Relaxed structures from a DFT study of a vacancy of S beside a vacancy of S in the same plane in free-standing monolayer 2H-MoS2

They can include metastable forms and reference structures, such as a clean host or a free molecule. Learned potentials proposed many of the starting structures, and made any amorphous part.

A slab (Mo36S70, charge +2, net moment 2 μB), relaxed in r2SCAN+rVV10:
106
Lattice="19.0338 0 0 -9.5169 16.4837 0 0 0 19" pbc="T T F"
S -0.012 1.782 7.819
S 3.172 1.847 7.927
S 15.907 1.842 7.911
S -1.619 4.571 7.92
S 1.593 4.58 7.909
S 0.024 7.328 7.938
S -7.951 15.538 7.94
S 6.347 1.846 8.028
S 9.529 1.846 8.049
S 12.718 1.85 8.028
S 4.745 4.592 8.04
S 14.261 4.606 7.972
S -3.212 7.326 7.951
S 3.177 7.305 8.047
S 12.669 7.327 8.037
S -4.773 10.072 8.016
S -1.583 10.078 7.995
S 1.604 10.067 8.026
S 11.089 10.063 8.047
S -6.352 12.809 8.014
S -3.168 12.82 8.012
S 0.016 12.825 8.025
S 3.19 12.818 8.044
S 6.35 12.807 8.045
S 9.508 12.798 8.028
S 7.95 15.544 7.96
S -4.75 15.564 7.991
S -1.571 15.577 8.027
S 1.609 15.579 8.038
S 4.782 15.572 8.02
S 7.922 4.588 8.065
S 11.098 4.588 8.05
S 6.336 7.32 8.073
S 9.502 7.322 8.069
S 4.763 10.058 8.064
S 7.922 10.059 8.066
Mo -1.497 2.721 9.371
Mo 1.487 2.707 9.398
Mo -0.034 5.461 9.425
Mo 0.01 0.043 9.452
Mo 3.135 0.015 9.496
Mo 15.925 0.036 9.527
Mo 14.362 2.783 9.53
Mo -3.164 5.501 9.476
Mo -1.59 8.202 9.504
Mo 6.334 0.003 9.565
Mo 9.533 0.007 9.59
Mo 12.729 0.018 9.58
Mo 4.721 2.746 9.558
Mo 7.925 2.75 9.603
Mo 11.131 2.756 9.597
Mo 3.118 5.455 9.581
Mo 6.32 5.485 9.62
Mo 9.517 5.493 9.62
Mo 12.703 5.496 9.59
Mo -4.757 8.238 9.568
Mo 1.572 8.219 9.569
Mo 4.744 8.225 9.622
Mo 7.921 8.236 9.629
Mo 11.098 8.239 9.61
Mo -3.173 10.979 9.561
Mo 0.004 10.977 9.566
Mo 3.172 10.984 9.601
Mo 6.344 10.986 9.617
Mo 9.515 10.988 9.606
Mo 12.685 10.989 9.583
Mo -4.764 13.739 9.558
Mo -1.583 13.737 9.571
Mo 1.6 13.739 9.588
Mo 4.78 13.749 9.592
Mo 7.943 13.749 9.577
Mo 11.095 13.742 9.557
S 3.022 1.837 11.029
S 16.083 1.925 11.029
S 1.353 4.439 11.028
S -0.048 7.221 11.049
S 6.303 1.825 11.125
S 9.534 1.833 11.147
S 12.78 1.862 11.115
S 4.697 4.547 11.141
S 14.373 4.588 11.088
S -3.135 7.27 11.071
S 3.122 7.283 11.142
S 12.708 7.326 11.145
S -1.587 10.025 11.093
S -4.747 10.069 11.126
S 1.567 10.051 11.133
S -6.349 12.841 11.119
S -3.177 12.817 11.114
S 0 12.811 11.126
S 3.184 12.831 11.146
S 6.362 12.846 11.15
S 9.526 12.843 11.137
S -7.969 15.646 11.052
S -4.803 15.59 11.088
S -1.593 15.569 11.125
S 1.617 15.581 11.136
S 4.825 15.613 11.117
S 7.998 15.659 11.071
S 7.919 4.568 11.168
S 11.129 4.576 11.158
S 6.325 7.312 11.181
S 9.519 7.323 11.176
S 4.746 10.069 11.168
S 7.931 10.079 11.174
S 11.111 10.08 11.156

A slab (Mo36S70, charge +2, net moment 4 μB), relaxed in r2SCAN+rVV10:
106
Lattice="19.0338 0 0 -9.5169 16.4837 0 0 0 19" pbc="T T F"
S -0.009 1.814 7.911
S 15.853 1.826 7.865
S 3.199 1.851 7.905
S -1.605 4.579 7.911
S 1.646 4.612 7.859
S 14.245 4.6 7.937
S -3.208 7.323 7.928
S 0.031 7.338 7.906
S -7.951 15.536 7.927
S 7.935 15.529 7.936
S 6.357 1.841 7.993
S 9.522 1.839 8.012
S 12.69 1.838 7.99
S 4.776 4.595 7.996
S 7.935 4.586 8.024
S 11.094 4.585 8.012
S 3.196 7.331 7.997
S 6.352 7.329 8.028
S 9.511 7.327 8.031
S 12.672 7.328 8.007
S -4.771 10.071 7.994
S -1.586 10.071 7.976
S 1.602 10.078 7.994
S 4.768 10.071 8.024
S 7.93 10.067 8.031
S 11.094 10.067 8.019
S -6.352 12.809 7.994
S -3.174 12.819 7.993
S 0.007 12.822 8.001
S 3.182 12.82 8.013
S 6.347 12.808 8.012
S 9.511 12.803 8.007
S -4.759 15.567 7.975
S -1.58 15.572 8.001
S 1.594 15.571 8.006
S 4.765 15.563 7.99
Mo 17.395 2.717 9.348
Mo 1.575 2.793 9.374
Mo 0.035 5.46 9.374
Mo 15.848 5.477 9.441
Mo 9.496 16.479 9.44
Mo 3.13 0.022 9.482
Mo 6.335 0.007 9.541
Mo 12.711 0.011 9.549
Mo 15.903 0.031 9.5
Mo 4.747 2.751 9.528
Mo 14.324 2.766 9.5
Mo 3.157 5.485 9.532
Mo -1.587 8.193 9.483
Mo 1.584 8.228 9.528
Mo 14.278 8.233 9.542
Mo -3.173 10.977 9.54
Mo 0.002 10.976 9.542
Mo -4.768 13.74 9.54
Mo -1.588 13.734 9.55
Mo 11.098 13.742 9.542
Mo 9.523 0.004 9.56
Mo 7.93 2.748 9.567
Mo 11.117 2.753 9.561
Mo 6.342 5.495 9.576
Mo 9.52 5.495 9.582
Mo 12.695 5.492 9.555
Mo 4.759 8.238 9.576
Mo 7.93 8.24 9.59
Mo 11.103 8.24 9.578
Mo 3.174 10.986 9.568
Mo 6.347 10.99 9.582
Mo 9.517 10.988 9.578
Mo 12.687 10.987 9.561
Mo 1.593 13.738 9.56
Mo 4.772 13.744 9.562
Mo 7.932 13.742 9.556
S 3.059 1.864 11.008
S 16.001 1.911 11.045
S 1.46 4.504 11.017
S -3.138 7.249 11.038
S -0.027 7.21 11.009
S -7.979 15.635 11.038
S 6.317 1.83 11.1
S 9.527 1.831 11.116
S 12.749 1.854 11.086
S 4.727 4.565 11.099
S 7.927 4.572 11.131
S 11.123 4.574 11.123
S 14.354 4.577 11.059
S 3.146 7.304 11.1
S 6.336 7.32 11.139
S 9.522 7.323 11.141
S 12.707 7.32 11.113
S -1.585 10.017 11.069
S 1.572 10.048 11.101
S -4.747 10.062 11.102
S 4.752 10.072 11.132
S 7.932 10.078 11.141
S 11.111 10.077 11.13
S -6.348 12.835 11.102
S -3.179 12.816 11.095
S -0.003 12.809 11.102
S 3.178 12.828 11.117
S 6.352 12.838 11.123
S 9.522 12.838 11.113
S -4.806 15.595 11.068
S -1.597 15.569 11.101
S 1.605 15.578 11.108
S 4.809 15.607 11.086
S 7.97 15.636 11.059

A slab (Mo36S70), relaxed in r2SCAN+rVV10:
106
Lattice="19.0338 0 0 -9.5169 16.4837 0 0 0 19" pbc="T T F"
S -0.027 1.808 7.835
S -1.618 4.566 7.836
S 3.172 1.844 7.927
S 15.907 1.856 7.921
S 1.58 4.573 7.902
S -3.197 7.314 7.945
S 0.011 7.316 7.928
S -7.953 15.551 7.946
S 6.346 1.844 8.016
S 9.528 1.843 8.036
S 12.713 1.846 8.021
S 4.739 4.588 8.029
S 7.922 4.584 8.05
S 11.104 4.585 8.038
S 14.279 4.598 7.967
S 3.171 7.303 8.03
S 12.676 7.323 8.026
S -4.767 10.069 8.011
S -1.583 10.081 7.988
S 1.599 10.066 8.018
S 11.094 10.067 8.038
S -6.352 12.813 8.011
S -3.168 12.821 8.006
S 0.016 12.826 8.018
S 3.189 12.822 8.038
S 6.352 12.817 8.04
S 9.509 12.81 8.027
S -4.747 15.564 7.986
S -1.571 15.576 8.017
S 1.608 15.578 8.031
S 4.785 15.579 8.022
S 7.951 15.56 7.97
S 6.334 7.319 8.056
S 9.506 7.323 8.053
S 4.76 10.062 8.051
S 7.923 10.065 8.054
Mo 1.492 2.712 9.401
Mo -1.509 2.791 9.377
Mo -0.075 5.428 9.402
Mo 3.142 0.015 9.497
Mo 15.928 0.048 9.53
Mo 0.012 0.063 9.458
Mo 14.351 2.779 9.529
Mo -3.113 5.472 9.457
Mo -1.588 8.204 9.498
Mo 6.338 0.005 9.559
Mo 9.53 0.006 9.582
Mo 12.725 0.019 9.578
Mo 4.722 2.746 9.55
Mo 7.925 2.746 9.591
Mo 11.128 2.754 9.588
Mo 3.109 5.456 9.562
Mo 6.32 5.485 9.604
Mo 9.519 5.491 9.605
Mo 12.714 5.495 9.574
Mo -4.749 8.226 9.557
Mo 1.568 8.208 9.552
Mo 4.739 8.223 9.605
Mo 7.922 8.236 9.613
Mo 11.104 8.238 9.597
Mo -6.343 10.988 9.578
Mo -3.17 10.981 9.556
Mo 0.002 10.978 9.56
Mo 3.17 10.982 9.592
Mo 6.343 10.991 9.607
Mo 9.516 10.991 9.598
Mo -4.763 13.74 9.555
Mo -1.582 13.737 9.566
Mo 1.599 13.742 9.583
Mo -7.939 13.751 9.557
Mo 4.779 13.753 9.59
Mo 7.945 13.757 9.577
S 3.033 1.838 11.031
S 16.072 1.953 11.034
S 1.339 4.433 11.024
S -0.063 7.198 11.033
S 6.306 1.827 11.121
S 9.53 1.833 11.141
S 12.767 1.861 11.115
S 4.692 4.552 11.131
S 11.135 4.578 11.146
S 14.397 4.585 11.079
S -3.115 7.25 11.059
S 3.116 7.279 11.132
S 12.716 7.319 11.134
S -1.586 10.025 11.087
S 1.564 10.039 11.123
S -4.742 10.058 11.119
S 11.114 10.078 11.148
S -6.347 12.841 11.119
S -3.175 12.817 11.112
S 0 12.812 11.123
S 3.181 12.829 11.142
S 6.361 12.847 11.148
S 9.526 12.846 11.136
S -4.797 15.59 11.087
S -1.592 15.57 11.122
S 1.612 15.581 11.133
S 4.824 15.619 11.116
S -7.965 15.654 11.059
S 7.999 15.67 11.079
S 7.919 4.568 11.156
S 6.323 7.312 11.165
S 9.521 7.322 11.162
S 4.744 10.065 11.157
S 7.93 10.078 11.163

A slab (Mo36S70, charge +1, net moment 1 μB), relaxed in r2SCAN+rVV10:
106
Lattice="19.0338 0 0 -9.5169 16.4837 0 0 0 19" pbc="T T F"
S -0.022 1.802 7.824
S -1.622 4.573 7.825
S 3.177 1.845 7.917
S 15.908 1.857 7.905
S 1.585 4.577 7.891
S -3.203 7.318 7.936
S 0.015 7.321 7.917
S -7.952 15.543 7.935
S 6.349 1.847 8.017
S 9.528 1.846 8.038
S 12.713 1.849 8.017
S 4.741 4.592 8.036
S 11.1 4.588 8.043
S 14.274 4.602 7.958
S 3.176 7.302 8.036
S 12.67 7.325 8.025
S -4.77 10.07 8.006
S -1.582 10.083 7.98
S 1.602 10.067 8.017
S 11.089 10.063 8.041
S -6.352 12.809 8.006
S -3.166 12.822 7.998
S 0.019 12.828 8.012
S 3.192 12.821 8.037
S 6.352 12.811 8.043
S 9.507 12.802 8.025
S -4.747 15.564 7.979
S -1.569 15.578 8.012
S 1.609 15.58 8.027
S 4.786 15.578 8.016
S 7.951 15.553 7.958
S 7.921 4.588 8.059
S 6.336 7.319 8.069
S 9.502 7.323 8.064
S 4.763 10.058 8.059
S 7.922 10.06 8.064
Mo 0.014 0.053 9.449
Mo 1.497 2.711 9.39
Mo -1.508 2.79 9.361
Mo -0.075 5.433 9.39
Mo -3.119 5.478 9.45
Mo 3.141 0.014 9.487
Mo 15.929 0.049 9.52
Mo 14.353 2.779 9.521
Mo -1.588 8.205 9.487
Mo -3.17 10.982 9.546
Mo -4.762 13.74 9.546
Mo 6.339 0.003 9.553
Mo 9.531 0.006 9.578
Mo 12.727 0.02 9.571
Mo 4.722 2.742 9.55
Mo 7.927 2.746 9.594
Mo 11.13 2.755 9.587
Mo 3.105 5.454 9.568
Mo 6.319 5.484 9.615
Mo 9.517 5.491 9.614
Mo 12.715 5.495 9.575
Mo -4.751 8.23 9.552
Mo 1.564 8.211 9.55
Mo 4.738 8.223 9.615
Mo 7.921 8.235 9.626
Mo 11.104 8.238 9.603
Mo -6.344 10.988 9.574
Mo 0.001 10.98 9.553
Mo 3.171 10.984 9.594
Mo 6.343 10.989 9.614
Mo 9.515 10.99 9.602
Mo -7.936 13.747 9.551
Mo -1.581 13.738 9.558
Mo 1.6 13.743 9.578
Mo 4.78 13.754 9.587
Mo 7.945 13.756 9.575
S 3.032 1.835 11.022
S 16.078 1.955 11.014
S 1.317 4.422 11.009
S -0.066 7.201 11.022
S -3.116 7.254 11.047
S -7.964 15.65 11.046
S 6.307 1.821 11.117
S 9.533 1.83 11.139
S 12.771 1.86 11.109
S 4.688 4.545 11.129
S 11.139 4.575 11.146
S 14.4 4.584 11.067
S 3.108 7.279 11.129
S 12.719 7.321 11.132
S -1.586 10.028 11.08
S 1.56 10.044 11.118
S -4.739 10.062 11.111
S 11.117 10.08 11.149
S -6.343 12.841 11.111
S -3.174 12.819 11.103
S -0.001 12.814 11.115
S 3.18 12.833 11.139
S 9.529 12.847 11.132
S 6.361 12.851 11.146
S -4.797 15.588 11.079
S -1.592 15.568 11.115
S 1.613 15.582 11.128
S 4.826 15.622 11.109
S 7.999 15.671 11.066
S 7.919 4.564 11.162
S 6.321 7.311 11.176
S 9.523 7.321 11.17
S 4.741 10.069 11.162
S 7.931 10.08 11.17

A slab (Mo36S70, charge +1, net moment 1 μB), relaxed in HSE06:
106
Lattice="18.902 0 0 -9.451 16.3696 0 0 0 19" pbc="T T F"
S -0.022 1.784 7.852
S 3.155 1.836 7.915
S 15.801 1.847 7.912
S -1.616 4.545 7.853
S 1.578 4.548 7.894
S -3.186 7.268 7.936
S 0.017 7.271 7.915
S -7.901 15.433 7.936
S 6.305 1.835 8.006
S 9.462 1.835 8.025
S 12.626 1.839 8.01
S 4.707 4.563 8.028
S 7.866 4.558 8.045
S 11.022 4.558 8.032
S 14.173 4.575 7.96
S 3.155 7.251 8.027
S 9.436 7.274 8.049
S 12.582 7.276 8.018
S -4.739 10.002 7.998
S -1.573 10.012 7.974
S 1.591 9.999 8.006
S 4.73 9.989 8.044
S 7.867 9.992 8.049
S 11.011 9.995 8.029
S -6.309 12.721 7.998
S -3.146 12.734 7.989
S 0.017 12.74 8.001
S 3.17 12.733 8.025
S 6.309 12.723 8.032
S 9.442 12.714 8.018
S 7.898 15.443 7.96
S -4.717 15.458 7.974
S -1.56 15.471 8.001
S 1.598 15.473 8.015
S 4.755 15.472 8.01
S 6.291 7.27 8.053
Mo 1.5 2.698 9.389
Mo -1.505 2.768 9.37
Mo -0.063 5.407 9.389
Mo 0.013 0.034 9.453
Mo 3.118 0.015 9.478
Mo 6.295 0.005 9.536
Mo 15.817 0.045 9.515
Mo 4.693 2.724 9.537
Mo 14.249 2.762 9.515
Mo -3.114 5.451 9.454
Mo -1.579 8.15 9.479
Mo -4.723 8.177 9.541
Mo 1.556 8.159 9.537
Mo -3.15 10.908 9.532
Mo 0.002 10.906 9.536
Mo -7.881 13.648 9.54
Mo -4.73 13.645 9.531
Mo -1.571 13.644 9.541
Mo 9.464 0.008 9.559
Mo 12.637 0.02 9.555
Mo 7.872 2.73 9.573
Mo 11.05 2.738 9.569
Mo 3.088 5.42 9.56
Mo 6.277 5.449 9.595
Mo 9.45 5.455 9.593
Mo 12.621 5.46 9.563
Mo 4.707 8.168 9.595
Mo 7.866 8.179 9.603
Mo 11.024 8.182 9.584
Mo 3.15 10.909 9.573
Mo 6.299 10.912 9.593
Mo 9.448 10.913 9.584
Mo 12.6 10.912 9.558
Mo 1.588 13.649 9.559
Mo 4.746 13.657 9.569
Mo 7.889 13.656 9.563
S 3.027 1.824 11.007
S 15.949 1.932 11.004
S 1.32 4.4 10.997
S -3.104 7.22 11.035
S -0.056 7.167 11.007
S -7.9 15.529 11.034
S 6.269 1.81 11.094
S 9.465 1.819 11.113
S 12.673 1.846 11.088
S 4.665 4.516 11.108
S 7.865 4.535 11.135
S 11.053 4.546 11.123
S 14.281 4.556 11.055
S 3.093 7.238 11.107
S 6.28 7.263 11.148
S 9.454 7.272 11.143
S 12.623 7.275 11.112
S -4.71 9.998 11.091
S -1.575 9.963 11.058
S 1.552 9.98 11.094
S 4.71 10 11.135
S 7.874 10.008 11.143
S 11.037 10.01 11.124
S -6.298 12.748 11.09
S -3.152 12.731 11.08
S -0.001 12.727 11.09
S 3.158 12.743 11.113
S 6.313 12.755 11.123
S 9.462 12.751 11.112
S -4.761 15.48 11.058
S -1.58 15.462 11.09
S 1.6 15.474 11.102
S 4.785 15.508 11.088
S 7.936 15.546 11.055

A slab (Mo36S70), relaxed in HSE06:
106
Lattice="18.902 0 0 -9.451 16.3696 0 0 0 19" pbc="T T F"
S -0.028 1.795 7.835
S -1.61 4.536 7.835
S 3.151 1.836 7.929
S 15.798 1.845 7.918
S 1.571 4.545 7.903
S -3.18 7.264 7.947
S 0.015 7.267 7.93
S -7.901 15.44 7.947
S 6.304 1.835 8.024
S 9.46 1.834 8.046
S 12.621 1.835 8.023
S 4.71 4.56 8.038
S 11.022 4.557 8.049
S 14.177 4.572 7.969
S 3.154 7.255 8.038
S 12.583 7.276 8.034
S -4.737 10.001 8.016
S -1.571 10.015 7.99
S 1.591 9.998 8.025
S 11.013 9.996 8.05
S -6.309 12.723 8.016
S -3.145 12.734 8.01
S 0.017 12.739 8.024
S 3.168 12.732 8.046
S 6.308 12.724 8.049
S 9.442 12.716 8.034
S 7.898 15.448 7.97
S -4.714 15.458 7.989
S -1.56 15.471 8.023
S 1.595 15.471 8.037
S 4.75 15.468 8.023
S 7.867 4.557 8.064
S 6.293 7.271 8.072
S 9.438 7.273 8.069
S 4.73 9.991 8.065
S 7.868 9.993 8.069
Mo 0.011 0.062 9.45
Mo 1.482 2.695 9.393
Mo -1.499 2.772 9.366
Mo -3.092 5.435 9.449
Mo -0.076 5.392 9.394
Mo 3.118 0.016 9.49
Mo 15.818 0.047 9.52
Mo 4.689 2.729 9.548
Mo 14.251 2.762 9.519
Mo -1.577 8.149 9.49
Mo 1.558 8.152 9.549
Mo -4.731 13.646 9.55
Mo 6.294 0.007 9.556
Mo 9.463 0.008 9.581
Mo 12.637 0.02 9.573
Mo 7.87 2.73 9.594
Mo 11.051 2.738 9.587
Mo 3.088 5.42 9.56
Mo 6.276 5.449 9.61
Mo 9.452 5.455 9.612
Mo 12.626 5.459 9.573
Mo -4.718 8.17 9.553
Mo 4.706 8.167 9.61
Mo 7.867 8.179 9.623
Mo 11.027 8.182 9.602
Mo -6.301 10.913 9.577
Mo -3.149 10.906 9.55
Mo 0.002 10.903 9.557
Mo 3.149 10.907 9.594
Mo 6.3 10.915 9.612
Mo 9.449 10.915 9.602
Mo -1.571 13.643 9.563
Mo 1.588 13.648 9.581
Mo -7.885 13.655 9.553
Mo 4.746 13.658 9.587
Mo 7.891 13.661 9.574
S 3.009 1.826 11.017
S 15.957 1.937 11.015
S 1.333 4.407 11.009
S -0.065 7.149 11.018
S -3.092 7.202 11.045
S -7.91 15.547 11.045
S 6.259 1.815 11.112
S 9.465 1.822 11.132
S 12.681 1.85 11.101
S 4.656 4.519 11.124
S 11.061 4.547 11.139
S 14.299 4.553 11.064
S 3.092 7.229 11.124
S 12.63 7.27 11.127
S -4.708 9.99 11.107
S -1.575 9.956 11.073
S 1.551 9.969 11.113
S 11.038 10.01 11.142
S -3.154 12.73 11.098
S -0.001 12.724 11.111
S 3.16 12.742 11.133
S -6.304 12.754 11.107
S 6.318 12.762 11.14
S 9.461 12.76 11.127
S -4.766 15.484 11.073
S -1.583 15.464 11.11
S 1.602 15.476 11.122
S 4.792 15.514 11.101
S 7.943 15.563 11.064
S 7.863 4.537 11.153
S 6.278 7.262 11.165
S 9.456 7.272 11.162
S 4.71 9.997 11.153
S 7.876 10.01 11.162

A slab (Mo36S70, charge +2), relaxed in HSE06:
106
Lattice="18.902 0 0 -9.451 16.3696 0 0 0 19" pbc="T T F"
S -0.024 1.785 7.846
S -1.616 4.543 7.848
S 3.156 1.837 7.914
S 15.802 1.847 7.909
S 1.581 4.549 7.893
S -3.187 7.266 7.936
S 0.019 7.271 7.914
S -7.902 15.434 7.936
S 6.304 1.837 8.009
S 9.463 1.836 8.026
S 12.628 1.84 8.012
S 4.706 4.565 8.037
S 11.023 4.56 8.038
S 14.173 4.574 7.96
S 3.156 7.249 8.037
S 12.58 7.275 8.021
S -4.741 10.001 7.998
S -1.573 10.01 7.972
S 1.593 9.997 8.009
S 11.009 9.993 8.033
S -6.311 12.72 7.998
S -3.147 12.734 7.985
S 0.018 12.739 7.997
S 3.171 12.733 8.026
S 6.311 12.722 8.038
S 9.44 12.713 8.02
S 7.898 15.443 7.959
S -4.718 15.458 7.972
S -1.56 15.471 7.997
S 1.599 15.473 8.013
S 4.757 15.472 8.011
S 7.865 4.56 8.052
S 6.292 7.27 8.063
S 9.436 7.274 8.057
S 4.732 9.987 8.051
S 7.867 9.99 8.057
Mo 1.497 2.696 9.386
Mo -1.503 2.768 9.369
Mo -0.065 5.405 9.387
Mo 0.011 0.038 9.453
Mo 3.12 0.014 9.475
Mo 6.296 0.003 9.532
Mo 15.816 0.048 9.516
Mo 4.693 2.72 9.54
Mo 14.251 2.759 9.516
Mo -3.113 5.448 9.453
Mo -4.722 8.179 9.541
Mo -1.579 8.15 9.476
Mo 1.552 8.16 9.54
Mo -3.149 10.909 9.527
Mo 0.001 10.907 9.532
Mo -7.88 13.648 9.54
Mo -4.728 13.645 9.527
Mo -1.57 13.644 9.534
Mo 9.464 0.006 9.555
Mo 12.637 0.02 9.553
Mo 7.874 2.728 9.575
Mo 11.05 2.737 9.57
Mo 3.086 5.418 9.57
Mo 6.277 5.448 9.604
Mo 9.45 5.455 9.599
Mo 12.624 5.457 9.567
Mo 4.706 8.167 9.604
Mo 7.866 8.179 9.612
Mo 11.026 8.182 9.589
Mo 3.15 10.911 9.575
Mo 6.299 10.912 9.599
Mo 9.449 10.914 9.589
Mo 12.6 10.912 9.558
Mo 1.587 13.649 9.555
Mo 4.745 13.657 9.57
Mo 7.889 13.659 9.567
S 3.023 1.819 11.003
S 15.952 1.934 11.001
S 1.299 4.386 10.991
S -3.101 7.218 11.027
S -0.062 7.165 11.003
S -7.9 15.532 11.026
S 7.936 15.553 11.05
S 6.272 1.804 11.091
S 9.466 1.814 11.112
S 12.673 1.843 11.086
S 4.663 4.51 11.106
S 7.867 4.53 11.138
S 11.055 4.542 11.122
S 14.287 4.552 11.051
S 3.087 7.239 11.105
S 9.457 7.271 11.147
S 12.627 7.275 11.111
S -4.707 10.001 11.087
S -1.576 9.966 11.055
S 1.548 9.986 11.091
S 4.707 10.004 11.138
S 7.875 10.011 11.147
S 11.04 10.011 11.126
S -6.294 12.749 11.086
S -3.149 12.732 11.075
S -0.003 12.729 11.085
S 3.154 12.747 11.111
S 6.311 12.759 11.122
S 9.464 12.754 11.111
S -4.758 15.478 11.056
S -1.579 15.459 11.085
S 1.598 15.473 11.099
S 4.783 15.509 11.086
S 6.28 7.263 11.154

A slab (Mo36S70, charge -1, net moment 1 μB), relaxed in r2SCAN+rVV10:
106
Lattice="19.0338 0 0 -9.5169 16.4837 0 0 0 19" pbc="T T F"
S -0.021 1.786 7.812
S -1.637 4.584 7.811
S 3.183 1.834 7.917
S 15.926 1.869 7.939
S 1.571 4.569 7.897
S 0.008 7.332 7.918
S -3.206 7.357 7.913
S -7.923 15.524 7.915
S 6.351 1.845 8.028
S 12.716 1.848 8.032
S 4.729 4.586 8.046
S 14.25 4.592 7.952
S 3.165 7.296 8.046
S 12.662 7.328 8.023
S -4.77 10.083 8.002
S -1.577 10.1 7.981
S 1.602 10.071 8.029
S 11.086 10.064 8.043
S -6.343 12.806 8.003
S -3.157 12.829 8.004
S 0.025 12.836 8.028
S 9.505 12.797 8.025
S 7.933 15.542 7.955
S -4.73 15.561 7.98
S -1.56 15.581 8.028
S 1.614 15.583 8.049
S 4.788 15.583 8.032
S 9.529 1.845 8.056
S 7.912 4.584 8.074
S 11.088 4.583 8.051
S 6.324 7.314 8.083
S 9.493 7.319 8.073
S 4.754 10.054 8.075
S 7.912 10.056 8.074
S 3.191 12.823 8.057
S 6.342 12.806 8.052
Mo 0.042 0.024 9.413
Mo 1.485 2.685 9.388
Mo -1.445 2.83 9.365
Mo -0.101 5.431 9.387
Mo -3.136 5.519 9.409
Mo 3.152 0.001 9.484
Mo 15.937 0.049 9.531
Mo 14.355 2.788 9.53
Mo -4.753 8.24 9.542
Mo -1.596 8.223 9.484
Mo -3.169 10.989 9.55
Mo -7.93 13.742 9.543
Mo -4.756 13.738 9.55
Mo 6.344 0.003 9.565
Mo 9.534 0.008 9.599
Mo 12.731 0.024 9.593
Mo 4.717 2.738 9.557
Mo 7.923 2.745 9.61
Mo 11.131 2.756 9.602
Mo 3.088 5.445 9.571
Mo 6.307 5.479 9.628
Mo 9.511 5.489 9.626
Mo 12.707 5.499 9.57
Mo 1.558 8.209 9.556
Mo 4.727 8.216 9.628
Mo 7.913 8.231 9.637
Mo 11.099 8.239 9.604
Mo -6.343 10.99 9.574
Mo 0.002 10.986 9.565
Mo 3.167 10.983 9.611
Mo 6.337 10.987 9.627
Mo 9.513 10.987 9.605
Mo -1.577 13.741 9.573
Mo 1.603 13.746 9.599
Mo 4.781 13.756 9.603
Mo 7.945 13.75 9.572
S 3.022 1.82 11.024
S 16.112 1.976 11.015
S 1.284 4.401 11.02
S -0.085 7.197 11.022
S -3.12 7.266 11.045
S -7.955 15.644 11.047
S 6.298 1.821 11.132
S 12.782 1.869 11.125
S 4.668 4.538 11.144
S 14.41 4.606 11.06
S 3.092 7.266 11.144
S 12.722 7.324 11.129
S -1.59 10.032 11.083
S 1.555 10.037 11.132
S -4.741 10.062 11.112
S -6.345 12.841 11.112
S -3.175 12.819 11.111
S 0 12.814 11.133
S 9.531 12.849 11.131
S -4.795 15.585 11.083
S -1.591 15.57 11.132
S 1.619 15.587 11.149
S 4.838 15.629 11.125
S 8.023 15.672 11.062
S 9.534 1.836 11.158
S 7.911 4.565 11.177
S 11.141 4.582 11.157
S 6.311 7.306 11.189
S 9.521 7.322 11.179
S 4.737 10.062 11.177
S 7.93 10.078 11.179
S 11.116 10.08 11.151
S 3.185 12.833 11.158
S 6.367 12.852 11.159

A slab (Mo36S70, charge -1, net moment 1 μB), relaxed in r2SCAN+rVV10:
106
Lattice="19.0338 0 0 -9.5169 16.4837 0 0 0 19" pbc="T T F"
S -0.03 1.83 7.838
S -1.623 4.577 7.82
S 3.192 1.835 7.92
S 15.898 1.866 7.924
S 1.614 4.574 7.87
S 14.244 4.588 7.947
S -3.197 7.341 7.932
S 0.006 7.321 7.925
S 6.355 1.84 8.024
S 9.524 1.839 8.049
S 12.7 1.84 8.024
S 4.755 4.587 8.03
S 11.089 4.583 8.045
S 3.177 7.311 8.03
S 12.667 7.33 8.027
S -4.771 10.081 8.016
S -1.583 10.083 7.996
S 1.598 10.071 8.027
S -6.354 12.82 8.022
S -3.166 12.823 8.018
S 0.015 12.827 8.033
S 9.506 12.816 8.04
S -7.955 15.56 7.954
S -4.742 15.562 7.995
S -1.57 15.573 8.031
S 1.603 15.575 8.045
S 4.781 15.581 8.032
S 7.95 15.571 7.979
S 7.923 4.584 8.064
S 6.337 7.323 8.071
S 9.501 7.326 8.069
S 4.76 10.067 8.069
S 7.92 10.07 8.074
S 11.088 10.074 8.052
S 3.187 12.823 8.055
S 6.35 12.822 8.057
Mo 1.523 2.721 9.383
Mo -1.526 2.81 9.385
Mo -0.026 5.378 9.361
Mo -3.159 5.469 9.418
Mo 3.147 0.015 9.501
Mo 0.01 0.085 9.463
Mo 15.922 0.056 9.536
Mo 14.335 2.779 9.525
Mo -1.595 8.204 9.499
Mo 1.567 8.206 9.548
Mo 6.341 0.004 9.57
Mo 9.528 0.005 9.596
Mo 12.718 0.019 9.588
Mo 4.73 2.743 9.551
Mo 7.925 2.745 9.603
Mo 11.122 2.753 9.596
Mo 3.119 5.455 9.552
Mo 6.322 5.485 9.615
Mo 9.515 5.492 9.619
Mo 12.704 5.494 9.57
Mo -4.753 8.232 9.55
Mo 4.738 8.225 9.616
Mo 7.92 8.239 9.631
Mo 11.101 8.242 9.607
Mo -6.345 10.995 9.588
Mo -3.17 10.983 9.564
Mo 0 10.978 9.572
Mo 3.167 10.983 9.607
Mo 6.342 10.997 9.625
Mo 9.514 10.998 9.614
Mo -4.761 13.742 9.566
Mo -1.582 13.737 9.581
Mo 1.596 13.742 9.599
Mo -7.94 13.76 9.566
Mo 4.776 13.758 9.604
Mo 7.945 13.767 9.588
S 3.037 1.84 11.03
S 16.062 1.964 11.042
S 1.362 4.423 11.033
S -3.127 7.235 11.047
S -0.06 7.157 11.004
S 6.304 1.827 11.13
S 12.763 1.863 11.12
S 4.689 4.549 11.132
S 14.39 4.584 11.075
S 3.108 7.273 11.13
S 12.719 7.319 11.132
S -1.587 10.018 11.094
S 1.558 10.029 11.131
S -4.743 10.056 11.123
S -6.35 12.847 11.128
S -3.177 12.816 11.124
S -0.002 12.808 11.136
S 9.526 12.857 11.147
S -4.797 15.591 11.095
S -1.594 15.57 11.135
S 1.61 15.582 11.147
S 4.822 15.627 11.125
S -7.967 15.669 11.066
S 7.998 15.689 11.087
S 9.529 1.834 11.153
S 7.917 4.568 11.168
S 11.137 4.579 11.153
S 6.319 7.312 11.178
S 9.522 7.324 11.175
S 4.741 10.066 11.171
S 7.929 10.083 11.18
S 11.114 10.081 11.159
S 3.18 12.83 11.157
S 6.362 12.858 11.162
